Relaxed crystal structures

Mn2O3 (C2/m), relaxed in r2SCAN+U:
{"group": "C2/m", "cell": {"a": 9.458, "b": 3.796, "c": 3.067, "beta": 97.23}, "sites": [["Mn", "4i", 0.1515, 0, 0.6605], ["O", "2a", 0, 0, 0], ["O", "4i", 0.3053, 0, 0.3088]]}
